Relaxed structures: Sb3Se4

Sheets with different numbers of (0001) layers were taken from layered Sb3Se4, stacked as in the bulk. Each sheet stands free in vacuum, and its atoms and in-plane lattice relaxed.

Sb3Se4 (R-3m), relaxed in rVV10 (our DFT code):
{"group": "R-3m", "cell": {"a": 4.284, "c": 37.57}, "sites": [["Sb", "3a", 0, 0, 0], ["Sb", "6c", 0, 0, 0.4291], ["Se", "6c", 0, 0, 0.1333], ["Se", "6c", 0, 0, 0.2896]]}

Sb3Se4 (R-3m), relaxed in LDA (CP2K):
{"group": "R-3m", "cell": {"a": 4.171, "c": 35.725}, "sites": [["Sb", "3a", 0, 0, 0], ["Sb", "6c", 0, 0, 0.4292], ["Se", "6c", 0, 0, 0.1358], ["Se", "6c", 0, 0, 0.2886]]}

A sheet of Sb3Se4 (R-3m), 1 layer, relaxed in r2SCAN+D3(BJ) (our DFT code):
7
Lattice="4.1679 0 0 -2.0839 3.6095 0 0 0 23.0171" pbc="T T F"
Se 0 0 6.57
Sb 2.084 1.203 7.951
Se 0 2.406 9.885
Sb 0 0 11.509
Se 2.084 1.203 13.132
Sb 0 2.406 15.066
Se 0 0 16.447

A sheet of Sb3Se4 (R-3m), 1 layer, relaxed in rVV10 (our DFT code):
7
Lattice="4.2481 0 0 -2.124 3.6789 0 0 0 23.0171" pbc="T T F"
Se 0 0 6.435
Sb 2.124 1.226 7.836
Se 0 2.453 9.847
Sb 0 0 11.509
Se 2.124 1.226 13.17
Sb 0 2.453 15.181
Se 0 0 16.582

A sheet of Sb3Se4 (R-3m), 1 layer, relaxed in LDA (CP2K):
7
Lattice="4.1254 0 0 -2.0627 3.5727 0 0 0 23.0171" pbc="T T F"
Se 0 0 6.591
Sb 2.063 1.191 7.987
Se 0 2.382 9.883
Sb 0 0 11.509
Se 2.063 1.191 13.134
Sb 0 2.382 15.03
Se 0 0 16.426

A sheet of Sb3Se4 (R-3m), 2 layers, relaxed in r2SCAN+D3(BJ) (our DFT code):
14
Lattice="4.1731 0 0 -2.0866 3.614 0 0 0 35.5408" pbc="T T F"
Se 0 0 6.487
Sb 2.087 1.205 7.866
Se 0 2.409 9.795
Sb 0 0 11.419
Se 2.087 1.205 13.037
Sb 0 2.409 14.963
Se 0 0 16.34
Se 2.087 1.205 19.201
Sb 0 2.409 20.578
Se 0 0 22.504
Sb 2.087 1.205 24.121
Se 0 2.409 25.746
Sb 0 0 27.674
Se 2.087 1.205 29.054

A sheet of Sb3Se4 (R-3m), 2 layers, relaxed in rVV10 (our DFT code):
14
Lattice="4.2591 0 0 -2.1295 3.6885 0 0 0 35.5408" pbc="T T F"
Se 0 0 6.328
Sb 2.13 1.229 7.721
Se 0 2.459 9.731
Sb 0 0 11.389
Se 2.13 1.229 13.047
Sb 0 2.459 15.044
Se 0 0 16.453
Se 2.13 1.229 19.088
Sb 0 2.459 20.497
Se 0 0 22.494
Sb 2.13 1.229 24.152
Se 0 2.459 25.809
Sb 0 0 27.82
Se 2.13 1.229 29.212

A sheet of Sb3Se4 (R-3m), 2 layers, relaxed in LDA (CP2K):
14
Lattice="4.1591 0 0 -2.0795 3.6019 0 0 0 35.5408" pbc="T T F"
Se 0 0 6.97
Sb 2.08 1.201 8.354
Se 0 2.401 10.202
Sb 0 0 11.806
Se 2.08 1.201 13.405
Sb 0 2.401 15.245
Se 0 0 16.673
Se 2.08 1.201 18.867
Sb 0 2.401 20.296
Se 0 0 22.135
Sb 2.08 1.201 23.734
Se 0 2.401 25.338
Sb 0 0 27.187
Se 2.08 1.201 28.571
